Orthorhombic ScZrGa4 from first principles

The starting structure is a guess, made by putting other elements into another crystal's structure, and relaxing or resizing it with learned potentials.

The geometry is from r2SCAN (our DFT code, 500 eV cutoff) under symmetry constraints. Single-point runs followed with the hybrid HSE06 (our DFT code). Values from PBEsol (our DFT code) and the machine-learned potential PET-OMAD-S follow a separate relaxation.

Computing times, on virtual CPUs of a shared AMD EPYC server
Method | k-points | One run
r2SCAN (our DFT code) | 11×11×11 | 2.2 min on 1 CPU
r2SCAN (VASP) | 11×11×11 | not given
PBEsol (our DFT code) | 11×11×11 | 92 s on 1 CPU
MVS (VASP) | 11×11×11 | not given
r2SCAN+SOC (our DFT code) | 11×11×11 | 3.6 min on 2 CPUs
HSE06 (our DFT code) | 10×10×10 | 84 s on 12 CPUs
HSE12 (our DFT code) | 10×10×10 | 99 s on 12 CPUs
PET-OMAD-S | n/a | under 1 s on 1 CPU
One run is the wall time to compute the 6-atom cell from scratch, at fixed geometry with those k-points, plus any analysis of its bands, orbitals and charges, which differs between methods.

HSE06 tends to make a metal's bands too wide and its moments too large, so a GGA is often nearer to measurement. The density of states is a broadened average over interpolated bands, and can be 20% or more from the value at the Fermi level itself.

The crystal is orthorhombic, Imm2 (No. 44), with a = 4.016 Å, b = 6.616 Å, c = 7.914 Å. Its sites are Sc 2a (0, 0, 0.006); Ga 4d (0, 0.205, 0.592), 4d (0, 0.302, 0.280); Zr 2b (1/2, 0, 0.372).

At 0 K, PBEsol finds no imaginary vibration at the zone centre.

Formation energy (eV/atom): r2SCAN gives −0.641, PBEsol gives −0.630, PET-OMAD-S gives −0.615
Volume per atom (Å³): r2SCAN gives 17.52, PBEsol gives 17.16, PET-OMAD-S gives 17.16
Bulk modulus (GPa): PBEsol gives 106, PET-OMAD-S gives 94
Density of states at E_F (states/eV per atom): r2SCAN gives 0.38, HSE06 gives 0.30, PBEsol gives 0.41
Shear modulus (GPa): PBEsol gives 65, PET-OMAD-S gives 56
Debye temperature from elasticity (K): PBEsol gives 400, PET-OMAD-S gives 370
Highest phonon at Γ (cm⁻¹): PBEsol gives 248, PET-OMAD-S gives 239

It has no band gap in r2SCAN, and the states at the Fermi level are mainly Zr d, Sc d and Ga p. It has none in HSE06 or HSE12 either.